Relaxed surfaces of BaSnO3 (C2/c)

Miller indices refer to the conventional cell with roughly a = 13.6 Å, b = 7.8 Å, c = 12.2 Å, beta = 111.5°. A slab's termination, or an adsorbate's site, needn't be the most stable one. Unless it was free, the lattice is the bulk crystal's, which may come from another functional.

A (10-1) slab (12 Ba, 36 O and 12 Sn atoms), relaxed in r2SCAN:
60
Lattice="7.6583 0 0 0 14.7377 0 0 0 27.0372" pbc="T T F"
O 2.837 4.877 8.043
O 0.993 12.246 8.043
Ba 1.787 2.876 9.242
Ba 2.042 10.245 9.242
Sn 3.39 6.102 9.371
Sn 0.439 13.471 9.371
O 5.353 6.178 9.748
O 6.134 13.547 9.748
O 0.806 0.56 9.887
O 3.023 7.929 9.887
O 7.202 3.518 10.038
O 4.285 10.887 10.038
Ba 5.831 1.345 10.921
Sn 6.508 5.07 10.914
Ba 5.657 8.714 10.921
Sn 4.979 12.439 10.914
O 2.593 5.157 10.992
O 1.236 12.525 10.992
O 3.166 2.259 11.558
O 0.663 9.628 11.558
O 7.174 6.52 11.99
O 4.314 13.889 11.99
O 5.424 4.099 12.304
O 6.063 11.468 12.304
Sn 3.435 3.995 12.366
Sn 0.394 11.364 12.366
Ba 1.976 0.064 12.566
Ba 1.854 7.433 12.566
O 6.948 1.041 13.12
O 4.54 8.41 13.12
O 3.118 5.093 13.917
O 0.711 12.462 13.917
Ba 5.805 6.071 14.471
Ba 5.683 13.44 14.471
O 1.595 2.036 14.733
Sn 7.264 2.14 14.671
O 2.234 9.404 14.733
Sn 4.223 9.509 14.671
O 0.484 6.984 15.047
O 3.345 14.353 15.047
O 6.995 3.876 15.479
O 4.492 11.245 15.479
O 6.422 0.978 16.046
O 5.065 8.347 16.046
Sn 2.679 1.065 16.124
Ba 2.001 4.789 16.117
Sn 1.15 8.434 16.124
Ba 1.828 12.158 16.117
O 3.373 2.617 16.999
O 0.456 9.986 16.999
O 4.635 5.575 17.15
O 6.852 12.944 17.15
O 2.305 7.325 17.289
O 1.524 14.694 17.289
Sn 7.219 0.033 17.667
Sn 4.269 7.401 17.667
Ba 5.616 3.258 17.795
Ba 5.871 10.627 17.795
O 6.666 1.258 18.994
O 4.822 8.627 18.994

A (001) slab (12 Ba, 36 O and 12 Sn atoms), relaxed in r2SCAN:
60
Lattice="7.6534 0 0 -0.0098 13.2617 0 0 0 27.5686" pbc="T T F"
Ba 0.12 2.285 8.317
Ba 5.077 6.36 8.34
Ba 5.501 11.069 8.52
O 6.613 0.037 9.045
O 2.268 2.356 9.149
O 6.573 4.476 9.073
O 2.866 6.345 9.107
O 5.834 8.602 9.127
O 3.237 11.202 9.182
O 0.239 10.406 10.294
Sn 6.946 8.698 10.726
Sn 2.214 10.648 10.703
O 0.197 6.937 10.797
Sn 2.212 6.871 10.819
Sn 6.18 0.503 10.879
O 7.101 2.278 10.905
Sn 3.087 2.361 10.87
Sn 6.226 4.085 10.944
O 4.244 0.755 11.007
O 4.256 3.975 10.972
O 2.695 8.771 11.12
O 6.274 8.896 12.514
O 2.387 11.333 12.504
O 2.546 6.323 12.635
O 6.498 13.088 12.631
O 2.441 2.319 12.689
O 6.502 4.541 12.776
Ba 3.827 8.821 13.679
Ba 7.569 11.042 13.748
Ba 3.827 0 13.784
Ba 0.074 2.22 13.82
Ba -0.005 6.631 13.784
Ba 3.817 4.441 13.89
O 1.142 8.721 14.792
O 1.145 0.173 14.938
O 5.097 6.939 14.933
O 5.202 10.942 14.88
O 5.256 1.929 15.064
O 1.369 4.365 15.054
O 4.949 4.491 16.448
Sn 1.418 9.176 16.625
O 3.387 9.287 16.597
O 3.4 12.507 16.561
Sn 5.432 6.39 16.75
Sn 4.556 10.901 16.698
O 0.542 10.983 16.663
Sn 1.463 12.759 16.689
Sn 0.697 4.563 16.843
O 7.447 6.325 16.772
Sn 5.43 2.613 16.866
O 7.405 2.855 17.275
O 4.406 2.06 18.387
O 1.81 4.66 18.442
O 5.376 10.906 18.42
O 4.778 6.916 18.462
O 1.071 8.785 18.495
O 1.031 13.225 18.523
Ba 2.143 2.192 19.048
Ba 2.566 6.902 19.228
Ba 7.524 10.976 19.252

A (10-1) slab (18 Ba, 54 O and 18 Sn atoms), relaxed in r2SCAN with the first 38 atoms held:
90
Lattice="7.6583 0 0 0 14.7377 0 0 0 32.3257" pbc="T T F"
Ba 1.942 0.058 12.619
Ba 1.887 7.427 12.619
O 6.946 1.001 13.189
O 4.542 8.369 13.189
O 3.116 5.134 13.849
O 0.713 12.503 13.849
Ba 5.771 6.077 14.418
Ba 5.716 13.446 14.418
Sn 7.246 2.147 14.699
Sn 4.241 9.516 14.699
O 1.582 2.053 14.85
O 2.247 9.422 14.85
O 0.48 6.984 15.081
O 3.349 14.353 15.081
O 6.936 3.921 15.353
O 4.552 11.29 15.353
Sn 2.732 1.071 16.163
O 6.404 1.071 16.163
Ba 1.915 4.755 16.163
Sn 1.097 8.44 16.163
O 5.083 8.44 16.163
Ba 1.915 12.124 16.163
O 4.552 5.589 16.973
O 6.936 12.958 16.973
O 3.349 2.526 17.245
O 0.48 9.895 17.245
O 1.582 0.089 17.475
O 2.247 7.457 17.475
Sn 4.241 7.364 17.627
Sn 7.246 14.733 17.627
Ba 5.716 3.434 17.908
Ba 5.771 10.803 17.908
O 0.713 4.376 18.477
O 3.116 11.745 18.477
O 6.946 1.142 19.137
O 4.542 8.51 19.137
Ba 1.942 2.084 19.707
Ba 1.887 9.453 19.707
O 2.849 4.908 8.018
O 0.98 12.277 8.018
Ba 1.796 2.892 9.224
Ba 2.033 10.261 9.224
Sn 3.396 6.131 9.353
Sn 0.433 13.5 9.353
O 5.361 6.209 9.742
O 6.127 13.578 9.742
O 0.788 0.583 9.902
O 3.041 7.952 9.902
O 7.215 3.535 10.018
O 4.273 10.904 10.018
Ba 5.838 1.368 10.945
Sn 6.525 5.093 10.89
O 2.581 5.161 10.945
Ba 5.65 8.737 10.945
O 1.248 12.529 10.945
Sn 4.962 12.462 10.89
O 3.148 2.255 11.569
O 0.681 9.623 11.569
O 7.182 6.537 11.987
O 4.306 13.906 11.987
O 5.423 4.096 12.248
O 6.065 11.465 12.248
Sn 3.431 4.011 12.325
Sn 0.398 11.38 12.325
Sn 0.398 5.5 20.001
Sn 3.431 12.868 20.001
O 6.065 5.415 20.078
O 5.423 12.784 20.078
O 4.306 2.974 20.339
O 7.182 10.343 20.339
O 0.681 7.256 20.757
O 3.148 14.625 20.757
Ba 5.838 0.774 21.381
O 1.248 4.35 21.381
Sn 4.962 4.418 21.436
Ba 5.65 8.143 21.381
O 2.581 11.719 21.381
Sn 6.525 11.787 21.436
O 4.273 5.976 22.307
O 7.215 13.344 22.307
O 0.788 1.559 22.423
O 3.041 8.928 22.423
O 6.127 3.302 22.584
O 5.361 10.67 22.584
Sn 0.433 3.38 22.973
Sn 3.396 10.749 22.973
Ba 2.033 6.619 23.101
Ba 1.796 13.987 23.101
O 0.98 4.603 24.308
O 2.849 11.971 24.308
